Relaxed structures from a DFT study of the Si-terminated fluorite CoSi2(111) / 8.2 N atoms per nm² / Si-terminated fluorite CoSi2(111) junction

They can include metastable forms and reference structures, such as a clean host or a free molecule. Learned potentials proposed many of the starting structures, and made any amorphous part.

The stack (Co42N5Si84), relaxed in r2SCAN under constraints:
131
Lattice="6.5102 0 0 -3.2551 9.3966 0 0 0 39" pbc="T T F"
Si 2.17 0 6.5
Si 5.425 1.879 6.5
Si 2.17 3.759 6.5
Si -1.085 5.638 6.5
Si 2.17 7.517 6.5
Co 0 0 7.267
Co 3.255 1.879 7.267
Co 0 3.759 7.267
Co 3.255 5.638 7.267
Co 0 7.517 7.267
Si 4.34 0 8.034
Si 1.085 1.879 8.034
Si 4.34 3.759 8.034
Si 1.085 5.638 8.034
Si -2.17 7.517 8.034
Si 0 0 9.569
Si 3.255 1.879 9.569
Si 0 3.759 9.569
Si 3.255 5.638 9.569
Si 0 7.517 9.569
Co 4.34 0 10.336
Co 1.085 1.879 10.336
Co 4.34 3.759 10.336
Co 1.085 5.638 10.336
Co -2.17 7.517 10.336
Si 2.17 0 11.103
Si 5.425 1.879 11.103
Si 2.17 3.759 11.103
Si -1.085 5.638 11.103
Si 2.17 7.517 11.103
Si 1.096 1.884 12.547
Si -2.144 7.527 12.532
Si 4.336 0.01 12.631
Si 4.329 3.775 12.639
Si 1.079 5.6 12.636
Co -1.122 5.686 13.449
Co 2.231 7.456 13.411
Co 2.147 0.015 13.49
Co 5.478 1.937 13.481
Co 2.144 3.7 13.486
Si 3.174 9.39 13.979
Si 0.095 7.511 14.071
Si 3.346 1.886 14.184
Si -0.039 3.859 14.191
Si 3.213 5.534 14.183
Co 1.112 1.93 14.939
Co -2.198 7.477 14.877
Si 2.223 0.011 15.808
Si 5.313 1.897 15.819
Si -1.008 5.534 15.794
Si 2.098 7.473 15.772
Si 2.223 3.888 15.854
Co 6.499 0.002 16.193
Co -0.083 7.495 16.31
Co 3.142 1.892 16.604
Co 0.089 3.683 16.632
Co 3.369 5.738 16.622
Si 1.086 9.304 17.082
Si 4.337 3.787 17.185
Si 1.033 5.723 17.25
Si 1.04 1.707 17.298
Si -2.125 7.69 17.277
N 4.543 0.16 18.869
Si 3.553 1.737 18.94
N 4.565 3.237 18.894
Si -0.143 3.321 18.943
N 1.33 6.129 18.909
Si 3.071 6.139 18.941
N 0.482 1.532 18.982
N -2.694 7.957 18.969
Si 6.216 0.029 19.391
Si 4.269 3.772 20.629
Si 0.97 5.752 20.581
Si 1.004 1.833 20.758
Si -2.193 7.595 20.767
Si 0.913 9.306 20.785
Co 3.146 1.863 21.232
Co -0.017 3.795 21.193
Co 3.248 5.646 21.208
Co 6.357 0.012 21.541
Co -0.109 7.526 21.555
Si 5.315 1.947 22.109
Si 2.119 3.804 22.062
Si -1.133 5.609 22.109
Si 2.096 7.451 22.149
Si 2.053 0.023 22.199
Si 3.183 1.9 23.618
Si -0.051 3.773 23.586
Si 3.206 5.635 23.602
Si 6.456 0.008 23.792
Si -0.049 7.524 23.778
Co 5.351 1.926 24.397
Co 2.111 3.775 24.373
Co -1.149 5.619 24.409
Co 2.13 7.495 24.444
Co 2.13 0.029 24.463
Si 4.303 0.019 25.196
Si 1.021 1.918 25.181
Si 4.259 3.773 25.182
Si 1.022 5.624 25.187
Si -2.211 7.511 25.197
Si 2.112 0.006 26.725
Si 5.367 1.885 26.725
Si 2.112 3.764 26.725
Si -1.143 5.644 26.725
Si 2.112 7.523 26.725
Co 4.282 0.006 27.492
Co 1.027 1.885 27.492
Co 4.282 3.764 27.492
Co 1.027 5.644 27.492
Co -2.228 7.523 27.492
Si 6.452 0.006 28.259
Si 3.197 1.885 28.259
Si -0.058 3.764 28.259
Si 3.197 5.644 28.259
Si -0.058 7.523 28.259
Si 4.282 0.006 29.793
Si 1.027 1.885 29.793
Si 4.282 3.764 29.793
Si 1.027 5.644 29.793
Si -2.228 7.523 29.793
Co 6.452 0.006 30.561
Co 3.197 1.885 30.561
Co -0.058 3.764 30.561
Co 3.197 5.644 30.561
Co -0.058 7.523 30.561
Si 2.112 0.006 31.328
Si 5.367 1.885 31.328
Si 2.112 3.764 31.328
Si -1.143 5.644 31.328
Si 2.112 7.523 31.328

The stack (Co42N5Si84), relaxed in r2SCAN under constraints:
131
Lattice="6.5102 0 0 -3.2551 9.3966 0 0 0 39" pbc="T T F"
Si 2.17 0 6.5
Si 5.425 1.879 6.5
Si 2.17 3.759 6.5
Si -1.085 5.638 6.5
Si 2.17 7.517 6.5
Co 0 0 7.267
Co 3.255 1.879 7.267
Co 0 3.759 7.267
Co 3.255 5.638 7.267
Co 0 7.517 7.267
Si 4.34 0 8.034
Si 1.085 1.879 8.034
Si 4.34 3.759 8.034
Si 1.085 5.638 8.034
Si -2.17 7.517 8.034
Si 0 0 9.569
Si 3.255 1.879 9.569
Si 0 3.759 9.569
Si 3.255 5.638 9.569
Si 0 7.517 9.569
Co 4.34 0 10.336
Co 1.085 1.879 10.336
Co 4.34 3.759 10.336
Co 1.085 5.638 10.336
Co -2.17 7.517 10.336
Si 2.17 0 11.103
Si 5.425 1.879 11.103
Si 2.17 3.759 11.103
Si -1.085 5.638 11.103
Si 2.17 7.517 11.103
Si 1.096 1.891 12.542
Si -2.16 7.507 12.542
Si 4.328 0 12.625
Si 4.334 3.789 12.632
Si 1.079 5.609 12.632
Co 2.15 0.001 13.485
Co 5.469 1.943 13.461
Co 2.149 3.709 13.477
Co -1.107 5.689 13.477
Co 2.213 7.454 13.461
Si 6.433 0 13.93
Si 3.335 1.884 14.151
Si -0.034 3.859 14.178
Si 3.221 5.538 14.178
Si 0.079 7.513 14.151
Co 1.1 1.932 14.925
Co -2.156 7.467 14.925
Si 2.21 0.001 15.768
Si 5.316 1.936 15.765
Si 2.233 3.866 15.816
Si -1.022 5.532 15.816
Si 2.061 7.463 15.764
Co 6.483 0.001 16.132
Co 3.113 1.884 16.565
Co 0.091 3.662 16.642
Co 3.346 5.736 16.643
Co -0.141 7.515 16.564
Si 4.382 0.001 16.924
Si 4.322 3.762 17.18
Si 1.067 5.636 17.18
Si 1.001 1.643 17.315
Si -2.254 7.755 17.314
N 4.411 0.001 18.729
Si 3.453 1.646 18.935
N 4.515 3.146 18.871
Si -0.18 3.25 18.926
Si 3.074 6.148 18.926
N 1.258 6.253 18.871
Si 0.198 7.753 18.937
N 0.355 1.434 18.992
N 3.609 7.963 18.992
Si 5.971 0.001 19.531
Si 4.288 3.71 20.601
Si 1.031 5.688 20.601
Si 0.984 1.773 20.739
Si -2.272 7.624 20.739
Co 0.021 3.797 21.141
Co 3.275 5.6 21.14
Co 3.149 1.76 21.236
Co -0.108 7.637 21.236
Co 6.256 0.001 21.628
Si 5.332 1.994 22.05
Si 2.168 3.728 22.006
Si -1.087 5.669 22.006
Si 2.076 7.404 22.05
Si 2.005 0 22.165
Si -0.017 3.77 23.529
Si 3.24 5.624 23.526
Si 3.221 1.874 23.6
Si -0.035 7.519 23.6
Si -3.222 9.394 23.842
Co 5.4 1.898 24.336
Co 2.151 3.773 24.311
Co -1.106 5.621 24.311
Co 2.145 7.491 24.337
Co -1.067 9.395 24.415
Si 1.08 1.909 25.136
Si 4.312 3.769 25.116
Si 1.055 5.622 25.117
Si -2.175 7.483 25.135
Si 1.075 9.393 25.15
Si 5.406 1.873 26.662
Si 2.151 3.752 26.662
Si -1.104 5.632 26.662
Si 2.151 7.511 26.662
Si -1.104 9.39 26.662
Co 1.066 1.873 27.429
Co 4.321 3.752 27.429
Co 1.066 5.632 27.429
Co -2.189 7.511 27.429
Co 1.066 9.39 27.429
Si 3.236 1.873 28.196
Si -0.019 3.752 28.196
Si 3.236 5.632 28.196
Si -0.019 7.511 28.196
Si 3.236 9.39 28.196
Si 1.066 1.873 29.731
Si 4.321 3.752 29.731
Si 1.066 5.632 29.731
Si -2.189 7.511 29.731
Si 1.066 9.39 29.731
Co 3.236 1.873 30.498
Co -0.019 3.752 30.498
Co 3.236 5.632 30.498
Co -0.019 7.511 30.498
Co 3.236 9.39 30.498
Si 5.406 1.873 31.265
Si 2.151 3.752 31.265
Si -1.104 5.632 31.265
Si 2.151 7.511 31.265
Si -1.104 9.39 31.265

The stack (Co42N5Si84), relaxed in r2SCAN under constraints:
131
Lattice="6.5102 0 0 -3.2551 9.3966 0 0 0 39" pbc="T T F"
Si 2.17 0 6.5
Si 5.425 1.879 6.5
Si 2.17 3.759 6.5
Si -1.085 5.638 6.5
Si 2.17 7.517 6.5
Co 0 0 7.267
Co 3.255 1.879 7.267
Co 0 3.759 7.267
Co 3.255 5.638 7.267
Co 0 7.517 7.267
Si 4.34 0 8.034
Si 1.085 1.879 8.034
Si 4.34 3.759 8.034
Si 1.085 5.638 8.034
Si -2.17 7.517 8.034
Si 0 0 9.569
Si 3.255 1.879 9.569
Si 0 3.759 9.569
Si 3.255 5.638 9.569
Si 0 7.517 9.569
Co 4.34 0 10.336
Co 1.085 1.879 10.336
Co 4.34 3.759 10.336
Co 1.085 5.638 10.336
Co -2.17 7.517 10.336
Si 2.17 0 11.103
Si 5.425 1.879 11.103
Si 2.17 3.759 11.103
Si -1.085 5.638 11.103
Si 2.17 7.517 11.103
Si 1.085 1.855 12.54
Si -2.156 7.536 12.545
Si 4.326 0.011 12.633
Si 4.337 3.777 12.637
Si 1.078 5.609 12.631
Co 2.127 3.671 13.439
Co 2.205 7.475 13.441
Co 2.156 0.015 13.507
Co 5.472 1.937 13.476
Co -1.101 5.708 13.454
Si 3.174 9.392 13.975
Si 3.207 5.537 14.07
Si 3.338 1.874 14.175
Si -0.047 3.863 14.181
Si 0.074 7.528 14.17
Co 1.097 1.923 14.926
Co -2.13 7.51 14.903
Si 5.289 1.921 15.81
Si 2.203 3.842 15.778
Si -0.998 5.544 15.817
Si 2.016 7.48 15.78
Si -1.084 9.378 15.862
Co 3.19 9.39 16.184
Co 3.309 5.713 16.311
Co 3.111 1.898 16.59
Co 0.068 3.671 16.608
Co -0.157 7.495 16.649
Si 4.283 3.849 17.148
Si 1.073 9.374 17.079
Si 1.203 5.587 17.23
Si 1.004 1.716 17.288
Si -2.373 7.555 17.345
N 4.539 0.332 18.84
Si 3.502 1.849 18.927
Si -0.207 3.354 18.942
N 4.487 3.384 18.899
N 1.153 5.993 18.91
Si 0.022 7.288 18.918
N 0.442 1.595 18.973
N 3.672 8.001 18.959
Si 6.194 0.078 19.363
Si 1.096 5.591 20.607
Si -2.42 7.486 20.632
Si 4.189 3.809 20.683
Si 0.884 9.352 20.735
Si 0.943 1.818 20.756
Co 3.083 1.848 21.22
Co -0.069 3.755 21.223
Co -0.202 7.498 21.162
Co 6.272 0.002 21.524
Co 3.159 5.609 21.525
Si -1.155 5.612 22.048
Si 5.242 1.936 22.102
Si 2.046 3.73 22.117
Si 1.976 7.457 22.125
Si -1.285 9.341 22.108
Si 3.086 1.845 23.603
Si -0.147 3.741 23.595
Si -0.175 7.489 23.579
Si 3.071 5.614 23.745
Si 3.081 9.363 23.767
Co 5.252 1.884 24.386
Co 2.005 3.711 24.406
Co -1.24 5.614 24.362
Co 1.966 7.482 24.427
Co -1.232 9.36 24.395
Si 0.919 1.846 25.163
Si 4.177 3.743 25.17
Si 0.907 5.589 25.172
Si -2.333 7.484 25.17
Si 0.918 9.39 25.169
Si 5.259 1.849 26.703
Si 2.004 3.729 26.703
Si -1.252 5.608 26.703
Si 2.004 7.487 26.703
Si -1.252 9.367 26.703
Co 0.919 1.849 27.471
Co 4.174 3.729 27.471
Co 0.919 5.608 27.471
Co -2.337 7.487 27.471
Co 0.919 9.367 27.471
Si 3.089 1.849 28.238
Si -0.167 3.729 28.238
Si 3.089 5.608 28.238
Si -0.167 7.487 28.238
Si 3.089 9.367 28.238
Si 0.919 1.849 29.772
Si 4.174 3.729 29.772
Si 0.919 5.608 29.772
Si -2.337 7.487 29.772
Si 0.919 9.367 29.772
Co 3.089 1.849 30.54
Co -0.167 3.729 30.54
Co 3.089 5.608 30.54
Co -0.167 7.487 30.54
Co 3.089 9.367 30.54
Si 5.259 1.849 31.307
Si 2.004 3.729 31.307
Si -1.252 5.608 31.307
Si 2.004 7.487 31.307
Si -1.252 9.367 31.307

The stack (Co42N5Si84), relaxed in r2SCAN under constraints:
131
Lattice="6.5102 0 0 -3.2551 9.3966 0 0 0 39" pbc="T T F"
Si 2.17 0 6.5
Si 5.425 1.879 6.5
Si 2.17 3.759 6.5
Si -1.085 5.638 6.5
Si 2.17 7.517 6.5
Co 0 0 7.267
Co 3.255 1.879 7.267
Co 0 3.759 7.267
Co 3.255 5.638 7.267
Co 0 7.517 7.267
Si 4.34 0 8.034
Si 1.085 1.879 8.034
Si 4.34 3.759 8.034
Si 1.085 5.638 8.034
Si -2.17 7.517 8.034
Si 0 0 9.569
Si 3.255 1.879 9.569
Si 0 3.759 9.569
Si 3.255 5.638 9.569
Si 0 7.517 9.569
Co 4.34 0 10.336
Co 1.085 1.879 10.336
Co 4.34 3.759 10.336
Co 1.085 5.638 10.336
Co -2.17 7.517 10.336
Si 2.17 0 11.103
Si 5.425 1.879 11.103
Si 2.17 3.759 11.103
Si -1.085 5.638 11.103
Si 2.17 7.517 11.103
Si 1.088 1.902 12.637
Si 4.34 3.755 12.643
Si 1.086 5.651 12.638
Si -2.182 7.499 12.637
Si 1.089 9.39 12.638
Co 5.447 1.871 13.403
Co 2.163 3.792 13.422
Co -1.087 5.621 13.403
Co 2.181 7.518 13.447
Co -1.121 9.391 13.383
Si 3.25 1.875 14.04
Si -0.017 7.521 14.068
Si -0.003 3.755 14.198
Si 3.273 5.647 14.221
Si 3.247 9.395 14.224
Si 5.404 1.856 15.687
Si 2.156 3.836 15.707
Si -1.056 5.632 15.695
Si -1.104 9.369 15.683
Si 2.258 7.514 15.763
Co 3.222 1.918 16.284
Co 0.058 7.511 16.29
Co 6.472 0.011 16.628
Co -0.016 3.747 16.573
Co 3.34 5.652 16.601
Si 1.075 1.86 17.029
Si 4.372 3.733 17.099
Si 1.087 5.708 17.122
Si -2.011 7.502 17.205
Si 1.003 9.382 17.166
Si 3.158 1.983 18.444
N 3.839 0.484 18.843
N 1.472 2.203 18.853
N 3.87 3.501 18.922
Si 0.398 3.709 18.868
N 1.351 5.248 18.895
Si 3.174 5.247 18.877
N -1.993 7.931 18.902
Si -3.11 9.224 18.887
Si 0.944 9.379 20.468
Si 1.171 1.824 20.573
Si -1.949 7.422 20.553
Si 4.344 3.636 20.66
Si 1.107 5.679 20.653
Co 6.421 0.049 21.18
Co 0.03 3.684 21.218
Co 3.4 5.619 21.17
Co 0.124 7.499 21.484
Co 3.188 1.801 21.616
Si 5.372 1.892 21.977
Si 2.227 3.841 22
Si 2.327 7.418 21.989
Si -1.157 9.259 21.968
Si -1.02 5.59 22.092
Co 1.022 1.851 22.897
Co 1.16 9.343 22.896
Si -0.058 3.797 23.638
Si 3.26 5.602 23.576
Si -0.031 7.39 23.72
Si -3.178 9.275 23.677
Si 3.346 1.932 23.817
Co 2.241 0.012 24.296
Co 2.123 3.716 24.323
Co 2.174 7.489 24.346
Co 5.502 1.791 24.358
Co -1.133 5.585 24.421
Si 4.344 3.711 25.192
Si 1.09 5.599 25.174
Si -2.157 7.492 25.18
Si 1.11 1.841 25.272
Si 1.122 9.352 25.266
Si 5.439 1.838 26.71
Si 2.184 3.717 26.71
Si -1.071 5.597 26.71
Si 2.184 7.476 26.71
Si -1.071 9.355 26.71
Co 1.099 1.838 27.477
Co 4.354 3.717 27.477
Co 1.099 5.597 27.477
Co -2.156 7.476 27.477
Co 1.099 9.355 27.477
Si 3.269 1.838 28.244
Si 0.014 3.717 28.244
Si 3.269 5.597 28.244
Si 0.014 7.476 28.244
Si -3.241 9.355 28.244
Si 1.099 1.838 29.779
Si 4.354 3.717 29.779
Si 1.099 5.597 29.779
Si -2.156 7.476 29.779
Si 1.099 9.355 29.779
Co 3.269 1.838 30.546
Co 0.014 3.717 30.546
Co 3.269 5.597 30.546
Co 0.014 7.476 30.546
Co -3.241 9.355 30.546
Si 5.439 1.838 31.313
Si 2.184 3.717 31.313
Si -1.071 5.597 31.313
Si 2.184 7.476 31.313
Si -1.071 9.355 31.313

The stack (Co42N5Si84), relaxed in r2SCAN under constraints:
131
Lattice="6.5102 0 0 -3.2551 9.3966 0 0 0 39" pbc="T T F"
Si 2.17 0 6.5
Si 5.425 1.879 6.5
Si 2.17 3.759 6.5
Si -1.085 5.638 6.5
Si 2.17 7.517 6.5
Co 0 0 7.267
Co 3.255 1.879 7.267
Co 0 3.759 7.267
Co 3.255 5.638 7.267
Co 0 7.517 7.267
Si 4.34 0 8.034
Si 1.085 1.879 8.034
Si 4.34 3.759 8.034
Si 1.085 5.638 8.034
Si -2.17 7.517 8.034
Si 0 0 9.569
Si 3.255 1.879 9.569
Si 0 3.759 9.569
Si 3.255 5.638 9.569
Si 0 7.517 9.569
Co 4.34 0 10.336
Co 1.085 1.879 10.336
Co 4.34 3.759 10.336
Co 1.085 5.638 10.336
Co -2.17 7.517 10.336
Si 2.17 0 11.103
Si 5.425 1.879 11.103
Si 2.17 3.759 11.103
Si -1.085 5.638 11.103
Si 2.17 7.517 11.103
Si 4.326 0.017 12.636
Si 1.084 1.868 12.632
Si 4.339 3.782 12.646
Si 1.093 5.641 12.635
Si -2.153 7.507 12.631
Co 5.436 1.909 13.409
Co 2.151 3.735 13.42
Co -1.062 5.659 13.447
Co 2.185 7.536 13.375
Co -1.112 9.381 13.418
Si 3.247 1.854 14.141
Si 3.258 5.642 14.117
Si 6.49 0.001 14.193
Si -0.009 3.801 14.223
Si 0.034 7.527 14.195
Si 5.495 1.906 15.638
Si 2.291 7.482 15.62
Si 2.175 3.704 15.671
Si -1.213 9.294 15.691
Si -1.067 5.804 15.772
Co 3.357 1.63 16.425
Co 3.23 5.542 16.392
Co 0.15 7.71 16.55
Co 6.396 0.07 16.578
Co 0.02 3.777 16.664
Si 1.188 1.881 16.993
Si 4.311 3.714 16.955
Si 1.059 5.698 17.156
Co 2.263 7.473 17.989
Co 5.078 1.932 18.175
N -2.69 8.584 18.164
Si 0.861 9.27 18.172
Si -1.174 7.716 18.339
Si 3.412 5.652 18.6
N 1.458 1.982 18.767
Si 0.244 3.447 18.988
Si 0.203 0.599 19.148
Si 3.187 2.474 19.226
N -1.541 6.214 19.153
N 2.842 4.218 19.346
N -0.312 8.777 19.502
Si 2.267 7.666 20.521
Si 5.365 2.12 20.624
Si -1.007 5.905 20.781
Si 2.253 0.286 20.861
Si 2.265 4.073 20.994
Co 0.064 0.274 21.336
Co 0.055 3.98 21.254
Co 0.137 7.802 21.342
Co 3.299 2.116 21.499
Co 3.351 5.931 21.621
Si 1.13 5.942 22.144
Si 4.455 0.262 22.222
Si 1.104 2.143 22.212
Si 4.449 4.001 22.22
Si -2.074 7.821 22.183
Si 0.073 0.262 23.708
Si 0.079 4.031 23.668
Si 0.091 7.786 23.681
Si 3.343 2.146 23.785
Si 3.353 5.912 23.826
Co 1.162 5.901 24.445
Co 4.426 0.253 24.495
Co 1.149 2.156 24.478
Co 4.447 4.031 24.499
Co -2.073 7.8 24.473
Si 2.252 0.28 25.25
Si 5.506 2.139 25.258
Si 2.251 4.027 25.253
Si -0.989 5.921 25.256
Si 2.254 7.779 25.254
Si 4.423 0.274 26.788
Si 1.168 2.154 26.788
Si 4.423 4.033 26.788
Si 1.168 5.912 26.788
Si -2.087 7.792 26.788
Co 2.253 0.274 27.555
Co 5.508 2.154 27.555
Co 2.253 4.033 27.555
Co -1.002 5.912 27.555
Co 2.253 7.792 27.555
Si 0.083 0.274 28.323
Si 3.338 2.154 28.323
Si 0.083 4.033 28.323
Si 3.338 5.912 28.323
Si 0.083 7.792 28.323
Si 2.253 0.274 29.857
Si 5.508 2.154 29.857
Si 2.253 4.033 29.857
Si -1.002 5.912 29.857
Si 2.253 7.792 29.857
Co 0.083 0.274 30.624
Co 3.338 2.154 30.624
Co 0.083 4.033 30.624
Co 3.338 5.912 30.624
Co 0.083 7.792 30.624
Si 4.423 0.274 31.391
Si 1.168 2.154 31.391
Si 4.423 4.033 31.391
Si 1.168 5.912 31.391
Si -2.087 7.792 31.391

The stack (Co42N5Si84), relaxed in r2SCAN under constraints:
131
Lattice="6.5102 0 0 -3.2551 9.3966 0 0 0 39" pbc="T T F"
Si 2.17 0 6.5
Si 5.425 1.879 6.5
Si 2.17 3.759 6.5
Si -1.085 5.638 6.5
Si 2.17 7.517 6.5
Co 0 0 7.267
Co 3.255 1.879 7.267
Co 0 3.759 7.267
Co 3.255 5.638 7.267
Co 0 7.517 7.267
Si 4.34 0 8.034
Si 1.085 1.879 8.034
Si 4.34 3.759 8.034
Si 1.085 5.638 8.034
Si -2.17 7.517 8.034
Si 0 0 9.569
Si 3.255 1.879 9.569
Si 0 3.759 9.569
Si 3.255 5.638 9.569
Si 0 7.517 9.569
Co 4.34 0 10.336
Co 1.085 1.879 10.336
Co 4.34 3.759 10.336
Co 1.085 5.638 10.336
Co -2.17 7.517 10.336
Si 2.17 0 11.103
Si 5.425 1.879 11.103
Si 2.17 3.759 11.103
Si -1.085 5.638 11.103
Si 2.17 7.517 11.103
Si 4.338 0.025 12.639
Si 1.066 1.878 12.646
Si 4.329 3.738 12.648
Si 1.102 5.633 12.633
Si -2.161 7.537 12.632
Co 2.165 0.029 13.422
Co 5.428 1.879 13.447
Co 2.152 3.731 13.428
Co -1.08 5.628 13.366
Co 2.184 7.547 13.389
Si 0.006 7.52 14.047
Si 3.25 5.643 14.079
Si 0.004 0.011 14.217
Si 3.261 1.883 14.227
Si -0.015 3.762 14.2
Si -1.14 5.63 15.634
Si 2.175 0.035 15.716
Si 5.43 1.868 15.748
Si 2.133 3.736 15.713
Si 2.169 7.57 15.676
Co -0.049 7.514 16.267
Co 3.199 5.64 16.356
Co 0.042 0.001 16.609
Co 3.302 1.874 16.612
Co -0.061 3.812 16.574
Si 1.008 5.742 17.047
Si 1.066 1.891 17.104
Si 4.327 3.818 17.13
Si -2.126 7.461 17.106
Si 1.033 9.321 17.147
Si 3.064 5.616 18.527
N 1.326 2.431 18.815
N 1.275 8.799 18.796
Si 3.119 2.296 18.865
Si 0.34 3.946 18.867
N 1.352 5.507 18.938
Si 3.026 8.902 18.861
N 3.791 4.059 18.951
N 3.87 7.145 18.955
Si 0.962 1.839 20.45
Si 0.885 9.243 20.406
Si 4.269 3.837 20.688
Si 1.05 5.722 20.728
Si -2.174 7.406 20.706
Co 6.404 0.045 21.175
Co 3.172 1.772 21.158
Co -0.058 3.755 21.202
Co -0.041 7.521 21.526
Co 3.238 5.63 21.575
Si 5.31 1.939 21.888
Si -1.214 9.327 21.912
Si 2.126 3.8 21.983
Si 2.173 7.485 22.029
Si -1.108 5.619 22.116
Co 4.306 0.038 22.81
Co 1.031 1.881 22.769
Si 3.266 1.972 23.615
Si -0.135 3.837 23.623
Si 3.253 9.32 23.643
Si 3.131 5.641 23.78
Si -0.137 7.436 23.755
Co 2.162 0.077 24.266
Co 5.433 1.844 24.254
Co 2.037 3.703 24.317
Co -1.23 5.621 24.435
Co 2.048 7.581 24.358
Si 4.277 0.049 25.241
Si 1.013 1.864 25.248
Si 4.252 3.715 25.165
Si 0.99 5.627 25.175
Si -2.253 7.556 25.174
Si 2.093 0.003 26.695
Si 5.348 1.883 26.695
Si 2.093 3.762 26.695
Si -1.162 5.641 26.695
Si 2.093 7.521 26.695
Co 4.263 0.003 27.462
Co 1.008 1.883 27.462
Co 4.263 3.762 27.462
Co 1.008 5.641 27.462
Co -2.247 7.521 27.462
Si 6.433 0.003 28.23
Si 3.178 1.883 28.23
Si -0.077 3.762 28.23
Si 3.178 5.641 28.23
Si -0.077 7.521 28.23
Si 4.263 0.003 29.764
Si 1.008 1.883 29.764
Si 4.263 3.762 29.764
Si 1.008 5.641 29.764
Si -2.247 7.521 29.764
Co 6.433 0.003 30.531
Co 3.178 1.883 30.531
Co -0.077 3.762 30.531
Co 3.178 5.641 30.531
Co -0.077 7.521 30.531
Si 2.093 0.003 31.299
Si 5.348 1.883 31.299
Si 2.093 3.762 31.299
Si -1.162 5.641 31.299
Si 2.093 7.521 31.299

The stack (Co42N5Si84), relaxed in r2SCAN under constraints:
131
Lattice="6.5102 0 0 -3.2551 9.3966 0 0 0 39" pbc="T T F"
Si 2.17 0 6.5
Si 5.425 1.879 6.5
Si 2.17 3.759 6.5
Si -1.085 5.638 6.5
Si 2.17 7.517 6.5
Co 0 0 7.267
Co 3.255 1.879 7.267
Co 0 3.759 7.267
Co 3.255 5.638 7.267
Co 0 7.517 7.267
Si 4.34 0 8.034
Si 1.085 1.879 8.034
Si 4.34 3.759 8.034
Si 1.085 5.638 8.034
Si -2.17 7.517 8.034
Si 0 0 9.569
Si 3.255 1.879 9.569
Si 0 3.759 9.569
Si 3.255 5.638 9.569
Si 0 7.517 9.569
Co 4.34 0 10.336
Co 1.085 1.879 10.336
Co 4.34 3.759 10.336
Co 1.085 5.638 10.336
Co -2.17 7.517 10.336
Si 2.17 0 11.103
Si 5.425 1.879 11.103
Si 2.17 3.759 11.103
Si -1.085 5.638 11.103
Si 2.17 7.517 11.103
Si 1.081 1.851 12.543
Si -2.152 7.541 12.544
Si 4.327 0.012 12.632
Si 4.34 3.767 12.633
Si 1.073 5.609 12.626
Co 2.123 3.665 13.442
Co 2.206 7.481 13.436
Co 2.165 0.023 13.524
Co 5.469 1.928 13.485
Co -1.1 5.707 13.454
Si 3.207 5.538 14.019
Si 3.178 9.391 13.98
Si 3.337 1.876 14.195
Si -0.057 3.858 14.178
Si 0.074 7.528 14.168
Co 1.112 1.919 14.942
Co -2.117 7.518 14.902
Si 5.253 1.909 15.831
Si 2.187 3.822 15.778
Si -1.049 5.539 15.81
Si 2 7.531 15.771
Si 2.193 0.001 15.898
Co 3.242 5.721 16.232
Co 3.208 9.382 16.189
Co 0.017 3.649 16.579
Co 3.113 1.93 16.704
Co -0.134 7.496 16.678
Si 1.17 5.601 17.121
Si 4.373 0.008 17.188
Si 4.235 3.893 17.23
Si 0.882 1.752 17.283
Si -2.357 7.475 17.308
N 4.85 0.154 18.864
Si 2.863 1.707 18.932
Si -0.179 4.02 18.92
N 4.586 4.231 18.901
N 0.832 5.61 18.895
Si -0.033 7.205 18.913
N 1.076 1.159 18.955
N 3.722 7.662 18.973
Si 3.21 9.253 19.33
Si 4.222 3.825 20.576
Si 1.019 9.385 20.581
Si 0.932 1.805 20.716
Si 1.13 5.582 20.699
Si -2.331 7.392 20.678
Co 3.148 1.878 21.126
Co -0.102 7.502 21.127
Co -0.051 3.692 21.223
Co 3.134 9.35 21.504
Co 3.177 5.589 21.579
Si -1.11 5.579 22.02
Si 5.279 1.874 22.068
Si 2.079 3.692 22.097
Si 2.026 7.486 22.115
Si -1.175 9.354 22.059
Si -0.135 7.48 23.548
Si 3.131 1.836 23.556
Si -0.125 3.708 23.58
Si 3.109 9.349 23.746
Si 3.093 5.594 23.778
Co -1.212 5.603 24.322
Co 5.276 1.857 24.369
Co 2.033 3.686 24.381
Co 1.997 7.466 24.41
Co -1.194 9.358 24.352
Si 0.944 1.828 25.144
Si 4.212 3.723 25.152
Si 0.93 5.57 25.155
Si -2.291 7.48 25.151
Si 0.946 9.37 25.152
Si 5.29 1.833 26.682
Si 2.035 3.712 26.682
Si -1.22 5.591 26.682
Si 2.035 7.471 26.682
Si -1.22 9.35 26.682
Co 0.95 1.833 27.449
Co 4.205 3.712 27.449
Co 0.95 5.591 27.449
Co -2.305 7.471 27.449
Co 0.95 9.35 27.449
Si 3.12 1.833 28.216
Si -0.135 3.712 28.216
Si 3.12 5.591 28.216
Si -0.135 7.471 28.216
Si 3.12 9.35 28.216
Si 0.95 1.833 29.751
Si 4.205 3.712 29.751
Si 0.95 5.591 29.751
Si -2.305 7.471 29.751
Si 0.95 9.35 29.751
Co 3.12 1.833 30.518
Co -0.135 3.712 30.518
Co 3.12 5.591 30.518
Co -0.135 7.471 30.518
Co 3.12 9.35 30.518
Si 5.29 1.833 31.285
Si 2.035 3.712 31.285
Si -1.22 5.591 31.285
Si 2.035 7.471 31.285
Si -1.22 9.35 31.285
